Relaxed structures from a DFT study of a regular O atom near the interface of amorphous HfO2 on amorphous In3GaZn2O8

They can include metastable forms and reference structures, such as a clean host or a free molecule. Learned potentials proposed many of the starting structures, and made any amorphous part.

A reaction's end (Ga10HHf40In30O160Zn20, charge +1), relaxed in r2SCAN:
261
Lattice="11 0 0 0 11 0 0 0 26.6804" pbc="T T T"
In 1.718 9.248 0.276
O 4.399 5.751 0.372
O 5.076 10.938 0.517
Ga 0.834 4.091 0.721
O 3.484 8.263 0.728
O 10.489 5.383 0.902
In 9.579 1.853 0.973
Zn 5.002 1.837 1.083
O 0.414 7.761 1.109
O 6.998 5.32 1.459
Zn 6.918 7.461 1.502
O 7.426 9.633 1.487
O 8.864 7.338 1.581
In 9.612 9.39 1.804
O 0.566 2.627 1.893
O 1.95 5.055 1.95
O 0.686 10.195 1.903
In 4.816 9.514 2.016
In 1.826 0.954 2.056
In 3.657 6.509 2.14
Zn 7.2 0.407 2.262
O 3.541 2.144 2.434
O 6.411 2.281 2.437
In 8.882 5.266 2.362
Ga 0.731 6.443 2.402
O 9.216 0.406 2.483
Zn 5.919 4.121 2.462
O 9.117 3.194 2.767
O 5.372 7.623 2.785
O 3.094 10.409 2.969
Zn 3.021 3.799 3.297
O 2.103 7.337 3.294
O 4.595 5.019 3.473
O 5.77 10.732 3.542
O 10.51 5.914 3.667
In 1.507 9.234 3.734
Zn 4.221 0.862 3.859
O 10.251 9.086 3.896
Zn 7.706 2.427 3.958
In 10.979 3.393 3.991
O 0.687 1.268 4.236
O 7.888 5.629 4.252
In 9.924 0.131 4.523
In 5.764 6.587 4.689
In 9.233 7.372 4.693
O 1.843 3.96 4.777
O 7.276 8.111 4.848
O 7.984 0.698 4.942
In 6.629 9.952 5.331
O 3.479 1.364 5.502
O 9.777 3.645 5.643
O 7.026 3.099 5.666
O 3.827 6.92 5.67
O 1.836 9.296 5.776
Ga 8.075 4.645 5.866
In 1.524 1.161 6.234
In 2.599 5.269 6.223
O 4.729 9.722 6.32
O 6.31 5.513 6.376
O 10.651 0.048 6.512
Ga 3.349 8.472 6.538
O 9.886 7.946 6.565
Ga 4.243 0.421 6.914
Zn 5.481 3.593 6.881
In 7.613 1.438 6.969
Zn 0.308 9.174 6.993
O 7.456 10.361 7.208
O 5.553 1.579 7.417
O 8.817 5.317 7.447
O 3.811 4.244 7.508
O 0.998 5.544 7.463
In 10.57 3.984 7.673
O 2.713 0.3 7.898
O 0.844 2.263 7.92
Ga 9.138 7.054 7.952
O 9.07 2.333 8.083
Zn 6.354 6.065 8.188
O 2.842 8.094 8.273
In 10.302 0.583 8.567
O 6.325 4.082 8.802
O 7.529 7.559 8.753
O 0.487 9.768 8.863
Zn 1.461 6.725 8.972
In 7.02 9.68 9.099
O 10.413 7.025 9.289
Zn 5.41 1.315 9.433
Zn 2.121 1.944 9.359
In 2.627 9.802 9.525
In 4.303 4.463 9.567
O 4.963 10.38 9.59
O 7.28 1.202 9.699
O 9.047 10.032 9.733
In 8.009 3.363 9.758
O 10.041 4.246 9.8
O 5.266 6.43 9.829
O 3.976 2.444 9.885
O 2.637 5.653 10.236
Ga 10.506 8.802 10.261
O 10.428 1.205 10.521
O 2.308 0.459 10.742
O 1.338 8.027 10.71
Ga 9.8 5.912 10.785
In 7.005 7.068 11.009
In 3.75 7.208 11.092
O 1.649 2.967 11.193
O 8.002 5.263 11.167
O 6.641 9.098 11.172
In 8.523 0.567 11.251
O 9.165 7.665 11.336
In 10.601 3.037 11.59
O 3.539 9.162 11.61
Ga 5.144 10.133 11.565
O 8.49 2.694 11.771
Zn 0.76 0.39 11.851
In 3.556 1.924 11.933
O 4.054 4.082 12.083
In 2.027 4.797 12.112
O 10.804 9.697 12.081
O 5.432 0.894 12.227
O 10.867 5.245 12.185
O 5.381 6.773 12.538
In 1.346 8.357 12.793
Zn 8.06 4.221 12.903
O 8.07 10.704 13.046
In 9.131 8.801 13.106
O 10.818 1.517 13.158
O 2.572 6.595 13.21
Ga 4.987 5.107 13.253
O 2.609 1.001 13.577
O 5.208 9.86 13.68
O 6.402 4.101 13.789
O 10.712 7.515 13.887
O 1.232 3.938 13.968
Zn 5.867 8.051 13.98
O 7.719 7.699 14.064
Hf 6.364 0.424 14.212
Zn 3.381 10.371 14.335
O 9.2 4.613 14.418
Hf 10.982 5.601 14.386
Zn 9.773 0.729 14.671
Hf 1.182 2.042 14.691
O 2.236 8.776 14.695
O 4.322 5.297 14.995
O 5.203 1.936 15.087
Hf 3.143 6.984 15.343
O 8.08 0.438 15.401
O 0.477 10.953 15.384
Zn 8.295 6.713 15.555
O 10.427 2.435 15.672
O 4.897 7.978 15.671
Hf 5.824 3.9 15.757
O 1.494 5.919 15.854
O 2.461 2.386 16.236
O 5.856 10.769 16.181
O 10.006 5.962 16.271
O 3.114 10.729 16.293
O 7.487 2.808 16.382
Hf 9.254 3.876 16.431
O 6.963 5.45 16.376
Hf 1.362 9.746 16.654
Hf 4.342 1.214 16.838
O 7.647 7.947 17.043
Hf 5.818 8.94 17.192
Hf 7.796 0.923 17.318
O 4.667 3.413 17.34
O 2.525 7.829 17.312
O 10.813 8.296 17.374
O 0.139 4.113 17.607
Hf 0.651 6.426 17.668
O 9.492 10.688 17.661
Hf 2.019 3.32 17.92
O 8.625 4.645 18.23
O 5.947 1.279 18.313
O 9.241 2.075 18.271
Hf 7.08 6.027 18.337
Hf 9.05 8.812 18.323
O 5.308 7.386 18.419
O 4.495 9.898 18.527
O 7.235 10.03 18.519
O 1.294 10.67 18.478
O 3.368 1.888 18.681
O 2.193 5.185 18.736
O 0.897 2.132 19.137
Hf 10.484 0.561 19.238
O 5.983 4.827 19.349
Hf 3.586 8.136 19.315
Hf 5.248 3.009 19.411
Hf 10.05 3.674 19.437
O 10.678 5.866 19.52
O 8.352 7.191 19.483
O 1.466 7.711 19.735
O 10.008 9.485 20.003
Hf 5.926 10.703 20.026
Hf 2.503 0.654 20.069
O 6.823 2.44 20.501
Hf 1.523 5.781 20.647
O 4.527 1.033 20.725
O 9.832 1.939 20.731
O 3.615 6.606 20.674
O 2.733 9.686 20.715
O 8.729 4.498 20.754
O 5.127 9.053 20.915
O 0.651 0.176 21.012
O 0.505 3.985 21.048
O 4.283 3.688 21.119
Hf 9.292 6.355 21.13
Hf 0.708 9.071 21.183
O 7.354 10.692 21.384
O 2.314 1.906 21.722
O 0.092 6.981 21.899
Hf 7.484 3.479 21.987
Hf 0.339 2.148 22.074
O 8.018 7.629 22.076
Hf 4.381 5.481 22.205
O 6.394 5.192 22.37
Hf 3.925 9.109 22.544
Hf 4.188 2.133 22.571
O 2.256 5.64 22.554
Hf 8.215 9.545 22.657
O 1.972 8.553 22.81
O 10.229 9.41 22.803
O 4.163 0.002 23.122
O 8.825 5.385 23.093
O 6.171 2.338 23.243
O 8.853 2.618 23.31
O 4.861 7.353 23.271
O 4.008 4.029 23.623
Hf 7.214 6.613 23.748
O 0.638 0.669 23.757
O 0.388 3.235 23.821
Hf 1.333 6.879 23.82
O 7.281 8.657 24.254
O 8.615 10.928 24.265
Hf 9.683 4.205 24.538
O 3.252 1.795 24.569
Hf 7.489 1.706 24.691
Hf 10.509 10.245 24.691
O 3.736 9.143 24.845
O 6.127 0.146 24.91
O 10.907 5.911 24.897
O 5.722 5.758 24.998
O 2.805 6.342 25.072
H 3.885 2.274 25.234
O 0.587 8.504 25.241
Hf 4.145 0.001 25.28
Hf 1.092 1.898 25.308
O 7.976 3.52 25.514
O 8.366 6.272 25.494
Hf 3.842 4.464 25.587
Hf 4.515 7.405 25.622
O 4.939 2.865 26.149
Hf 7.3 9.883 26.079
O 10.805 0.574 26.22
O 10.549 3.123 26.199
O 2.135 3.556 26.191
O 9.296 9.144 26.219
Zn 6.949 4.944 26.286
Hf 10.03 7.113 26.357
O 2.384 0.305 26.495
O 6.089 8.255 26.543
O 7.896 0.955 26.652

A reaction's end (Ga10HHf40In30O160Zn20, charge +1), relaxed in HSE06:
261
Lattice="11 0 0 0 11 0 0 0 26.6804" pbc="T T T"
In 1.715 9.232 0.275
O 4.392 5.777 0.369
O 5.064 10.956 0.538
Ga 0.827 4.089 0.733
O 3.49 8.284 0.722
O 10.487 5.384 0.908
In 9.594 1.846 0.978
Zn 5.012 1.855 1.103
O 0.424 7.755 1.095
O 7.026 5.332 1.463
Zn 6.92 7.474 1.5
O 7.441 9.647 1.479
O 8.871 7.357 1.567
In 9.611 9.405 1.804
O 0.59 2.601 1.885
O 1.947 5.069 1.941
O 0.685 10.194 1.893
In 1.858 0.938 1.977
In 4.803 9.527 2.021
In 3.663 6.526 2.135
Zn 7.195 0.404 2.281
O 3.537 2.139 2.447
O 6.432 2.299 2.446
In 8.901 5.28 2.376
Ga 0.736 6.454 2.401
O 9.217 0.416 2.488
Zn 5.943 4.144 2.47
O 9.156 3.21 2.775
O 5.366 7.643 2.783
O 3.078 10.411 2.955
Zn 3.02 3.817 3.275
O 2.111 7.367 3.261
O 4.6 5.04 3.455
O 5.752 10.731 3.553
O 10.496 5.983 3.658
In 1.496 9.244 3.722
Zn 4.183 0.852 3.876
O 10.241 9.105 3.891
Zn 7.735 2.431 3.961
In 10.995 3.35 4.01
O 0.655 1.272 4.287
O 7.896 5.641 4.253
In 9.916 0.128 4.534
O 1.838 4.008 4.746
In 5.751 6.596 4.693
In 9.219 7.394 4.689
O 7.261 8.118 4.848
O 7.982 0.687 4.943
In 6.611 9.95 5.334
O 3.445 1.327 5.529
O 9.793 3.669 5.64
O 7.048 3.102 5.67
O 3.809 6.914 5.673
O 1.819 9.294 5.758
Ga 8.084 4.651 5.859
In 2.588 5.26 6.227
In 1.507 1.099 6.263
O 4.714 9.716 6.316
O 6.315 5.52 6.361
O 10.629 0.022 6.527
Ga 3.33 8.472 6.528
O 9.88 7.915 6.562
Ga 4.238 0.406 6.935
Zn 5.496 3.597 6.886
In 7.605 1.434 6.962
Zn 0.293 9.158 6.995
O 7.423 10.368 7.207
O 5.55 1.577 7.403
O 3.826 4.27 7.499
O 8.813 5.297 7.452
O 1.005 5.503 7.483
In 10.567 3.959 7.671
O 2.712 0.268 7.92
O 0.837 2.235 7.92
Ga 9.142 7.027 7.953
O 9.069 2.307 8.067
Zn 6.357 6.049 8.183
O 2.805 8.102 8.256
In 10.285 0.571 8.575
O 7.532 7.546 8.742
O 6.327 4.08 8.81
O 0.46 9.759 8.87
Zn 1.464 6.709 8.983
In 7.024 9.652 9.091
O 10.406 7.01 9.294
Zn 5.419 1.324 9.426
Zn 2.119 1.921 9.365
In 2.595 9.774 9.54
In 4.296 4.462 9.551
O 5.013 10.39 9.57
O 7.288 1.26 9.722
O 9.025 10.038 9.739
In 8.014 3.36 9.753
O 10.029 4.229 9.793
O 5.261 6.412 9.833
O 3.975 2.452 9.887
O 2.65 5.651 10.254
Ga 10.491 8.794 10.268
O 10.416 1.191 10.524
O 2.307 0.44 10.748
O 1.317 8.034 10.718
Ga 9.796 5.897 10.785
In 6.997 7.046 10.99
In 3.769 7.178 11.13
In 8.511 0.581 11.25
O 1.643 2.958 11.19
O 8.004 5.263 11.165
O 6.633 9.061 11.158
O 9.158 7.657 11.328
O 3.565 9.141 11.542
Ga 5.154 10.124 11.532
In 10.605 3.023 11.579
O 8.51 2.702 11.771
Zn 0.748 0.379 11.852
In 3.554 1.914 11.924
O 4.037 4.062 12.108
In 2.026 4.778 12.111
O 10.793 9.683 12.094
O 5.418 0.877 12.217
O 10.869 5.226 12.175
O 5.396 6.744 12.544
In 1.312 8.317 12.793
Zn 8.05 4.21 12.906
O 8.05 10.696 13.021
In 9.113 8.796 13.083
O 10.83 1.52 13.163
O 2.587 6.592 13.185
Ga 4.973 5.09 13.267
O 2.621 1.012 13.573
O 5.199 9.857 13.674
O 6.392 4.091 13.794
O 10.691 7.489 13.869
O 1.239 3.94 13.963
Zn 5.867 8.049 13.97
O 7.725 7.746 14.1
Hf 6.363 0.412 14.201
Zn 3.372 10.367 14.331
O 9.191 4.612 14.424
Hf 10.974 5.582 14.379
Zn 9.792 0.749 14.698
Hf 1.197 2.04 14.687
O 2.226 8.769 14.67
O 4.325 5.3 15.008
O 5.217 1.927 15.094
Hf 3.138 6.99 15.342
O 8.081 0.452 15.385
O 0.496 10.967 15.402
Zn 8.297 6.717 15.562
O 10.446 2.457 15.669
O 4.893 7.977 15.668
Hf 5.832 3.896 15.762
O 1.488 5.921 15.837
O 2.466 2.383 16.242
O 5.873 10.77 16.187
O 10.012 5.954 16.267
O 3.125 10.723 16.293
O 7.492 2.806 16.392
Hf 9.255 3.876 16.439
O 6.973 5.441 16.383
Hf 1.375 9.747 16.665
Hf 4.348 1.217 16.839
O 7.645 7.937 17.064
Hf 5.816 8.935 17.189
Hf 7.79 0.918 17.309
O 4.681 3.392 17.339
O 2.509 7.829 17.291
O 10.808 8.296 17.383
O 0.139 4.116 17.615
Hf 0.649 6.422 17.653
O 9.478 10.689 17.669
Hf 2.014 3.317 17.92
O 8.635 4.653 18.233
O 5.949 1.27 18.325
O 9.248 2.076 18.264
Hf 7.085 6.028 18.341
Hf 9.049 8.813 18.334
O 5.311 7.388 18.422
O 4.499 9.89 18.525
O 7.229 10.024 18.519
O 1.292 10.677 18.481
O 3.371 1.898 18.687
O 2.186 5.185 18.727
O 0.902 2.133 19.142
Hf 10.484 0.568 19.235
O 5.985 4.819 19.331
Hf 3.609 8.137 19.349
Hf 5.255 3.005 19.418
Hf 10.051 3.678 19.44
O 10.687 5.878 19.523
O 8.355 7.193 19.493
O 1.493 7.721 19.75
O 10.017 9.496 20.003
Hf 5.911 10.692 20.016
Hf 2.498 0.668 20.073
O 6.821 2.447 20.516
Hf 1.527 5.79 20.641
O 4.524 1.029 20.728
O 9.839 1.946 20.726
O 3.62 6.582 20.672
O 2.728 9.706 20.727
O 8.73 4.502 20.755
O 5.093 9.035 20.902
O 0.65 0.19 21.009
O 0.505 3.992 21.042
O 4.303 3.686 21.135
Hf 9.3 6.354 21.13
Hf 0.713 9.081 21.183
O 7.326 10.659 21.385
O 2.319 1.914 21.728
O 0.1 6.991 21.896
Hf 7.48 3.495 21.994
Hf 0.343 2.159 22.067
O 8.036 7.629 22.086
Hf 4.375 5.482 22.222
O 6.391 5.207 22.377
Hf 4.196 2.135 22.578
O 2.254 5.648 22.552
Hf 3.919 9.123 22.558
Hf 8.221 9.545 22.659
O 1.976 8.559 22.812
O 10.236 9.42 22.804
O 4.171 0.014 23.137
O 8.821 5.383 23.087
O 6.176 2.345 23.253
O 8.845 2.633 23.316
O 4.858 7.366 23.269
O 4.004 4.028 23.634
Hf 7.218 6.616 23.747
O 0.634 0.687 23.752
O 0.371 3.244 23.82
Hf 1.332 6.887 23.817
O 7.296 8.659 24.254
O 8.62 10.928 24.26
Hf 9.67 4.224 24.549
O 3.256 1.798 24.59
Hf 7.501 1.711 24.692
Hf 10.518 10.255 24.688
O 3.746 9.156 24.84
O 6.135 0.156 24.931
O 10.908 5.924 24.898
O 5.721 5.774 25.002
O 2.812 6.358 25.063
H 3.869 2.286 25.249
O 0.597 8.519 25.239
Hf 4.155 0.009 25.295
Hf 1.079 1.924 25.294
O 7.969 3.524 25.512
O 8.379 6.255 25.482
Hf 3.83 4.483 25.592
Hf 4.52 7.42 25.623
Hf 7.321 9.89 26.077
O 10.814 0.59 26.208
O 4.912 2.898 26.182
O 10.54 3.13 26.207
O 2.119 3.571 26.186
O 9.314 9.153 26.217
Zn 6.949 4.95 26.289
Hf 10.029 7.118 26.367
O 2.384 0.29 26.505
O 6.096 8.274 26.536
O 7.923 0.962 26.642
